Relaxed structures from a DFT study of the reaction Cu(iPr-amd)* → Cu* + iPr-amd* on Al-terminated θ-CuAl2(001) precovered with 21.9 Cu per nm²

They can include metastable forms and reference structures, such as a clean host or a free molecule. Learned potentials proposed many of the starting structures, and made any amorphous part.

A slab (Al80Cu70), relaxed in rev-vdW-DF2 with the first 60 atoms held:
150
Lattice="13.5152 0 0 0 13.5152 0 0 0 27.5" pbc="T T F"
Al 2.275 0.068 6
Al 5.474 0.428 6
Al 13.447 2.275 6
Al 3.131 2.635 6
Al 7.681 2.771 6
Al 10.88 3.131 6
Al 5.338 4.978 6
Al 8.537 5.338 6
Al 13.087 5.474 6
Al 2.771 5.834 6
Al 10.744 7.681 6
Al 0.428 8.041 6
Al 4.978 8.177 6
Al 8.177 8.537 6
Al 2.635 10.384 6
Al 5.834 10.744 6
Al 10.384 10.88 6
Al 0.068 11.24 6
Al 8.041 13.087 6
Al 11.24 13.447 6
Cu 0 0 7.218
Cu 9.461 1.352 7.218
Cu 5.406 2.703 7.218
Cu 1.352 4.055 7.218
Cu 10.812 5.406 7.218
Cu 6.758 6.758 7.218
Cu 2.703 8.109 7.218
Cu 12.164 9.461 7.218
Cu 8.109 10.812 7.218
Cu 4.055 12.164 7.218
Al 3.987 0.924 8.435
Al 7.186 1.284 8.435
Al 11.736 1.419 8.435
Al 1.419 1.779 8.435
Al 9.393 3.627 8.435
Al 12.591 3.987 8.435
Al 3.627 4.122 8.435
Al 6.826 4.482 8.435
Al 1.284 6.33 8.435
Al 4.482 6.69 8.435
Al 9.033 6.826 8.435
Al 12.232 7.186 8.435
Al 6.69 9.033 8.435
Al 9.889 9.393 8.435
Al 0.924 9.529 8.435
Al 4.122 9.889 8.435
Al 12.096 11.736 8.435
Al 1.779 12.096 8.435
Al 6.33 12.232 8.435
Al 9.529 12.591 8.435
Cu 0 0 9.653
Cu 9.461 1.352 9.653
Cu 5.406 2.703 9.653
Cu 1.352 4.055 9.653
Cu 10.812 5.406 9.653
Cu 6.758 6.758 9.653
Cu 2.703 8.109 9.653
Cu 12.164 9.461 9.653
Cu 8.109 10.812 9.653
Cu 4.055 12.164 9.653
Al 3.13 2.6 10.609
Al 4.98 8.181 10.643
Al 5.393 4.974 10.695
Al 2.748 5.84 10.706
Al 0.465 8.06 10.736
Al 11.225 13.439 10.652
Al 5.489 0.432 10.832
Al 7.628 2.705 10.772
Al 13.085 5.358 10.773
Al 8.543 5.463 10.802
Al 2.602 10.393 10.819
Al 5.849 10.821 10.768
Al 2.21 13.478 10.777
Al 13.476 2.277 10.934
Al 10.778 7.665 10.925
Al 8.192 8.542 10.916
Al 10.378 10.844 10.906
Al 0.024 11.22 10.882
Al 8.055 13.062 10.882
Al 10.752 3.184 10.969
Cu 4.044 12.198 12.123
Cu 9.375 1.289 12.236
Cu 5.259 2.696 12.16
Cu 1.591 3.897 12.231
Cu 6.665 6.901 12.229
Cu 2.82 8.12 12.151
Cu 12.182 9.381 12.226
Cu 8.022 10.773 12.228
Cu 13.513 13.432 12.227
Cu 10.851 5.461 12.26
Cu 8.604 3.873 12.643
Cu 2.777 1.436 12.662
Cu 4.058 5.287 12.665
Cu 13.129 6.862 12.657
Cu 5.507 9.295 12.69
Cu 10.951 12.659 12.891
Al 11.757 1.586 13.008
Al 12.951 4.527 13.539
Al 6.289 4.659 13.515
Al 3.302 10.198 13.504
Al 4.878 0.594 13.566
Al 7.357 1.905 13.618
Al 1.927 6.116 13.555
Al 8.798 6.247 13.577
Al 0.768 8.859 13.584
Al 10.101 10.141 13.581
Al 2.011 12.736 13.64
Al 12.961 11.309 13.718
Al 6.03 11.535 13.676
Al 8.561 12.805 13.751
Al 0.814 2.036 13.878
Al 7.551 8.811 13.863
Al 4.703 7.281 13.973
Al 11.274 7.579 13.962
Al 3.517 3.405 14.07
Al 10.404 3.762 14.185
Cu 12.804 0.112 14.869
Cu 10.248 1.006 14.978
Cu 6.478 0.009 15.213
Cu 3.159 1.129 15.248
Cu 7.901 4.022 15.208
Cu 0.219 6.66 15.179
Cu 2.598 8.274 15.218
Cu 4.941 9.594 15.213
Cu 1.625 10.694 15.161
Cu 10.752 12.027 15.239
Cu 4.018 12.124 15.206
Cu 12.332 2.576 15.264
Cu 5.574 2.436 15.357
Cu 7.13 6.444 15.444
Cu 9.296 8.016 15.389
Cu 0.963 4.248 15.511
Cu 5.148 4.885 15.7
Cu 2.885 5.837 15.802
Cu 11.213 9.666 15.823
Cu 8.824 10.428 15.775
Cu 12.022 4.91 15.928
Cu 8.063 1.722 16.023
Cu 9.661 5.646 15.953
Cu 0.032 8.959 15.993
Cu 1.484 12.988 16.028
Cu 6.539 11.255 16.115
Cu 12.991 11.428 16.17
Cu 8.62 12.836 16.216
Cu 1.042 1.884 16.286
Cu 4.889 7.331 16.326
Cu 11.601 7.291 16.342
Cu 6.998 8.784 16.276
Cu 10.039 3.169 16.415
Cu 3.167 3.372 16.395
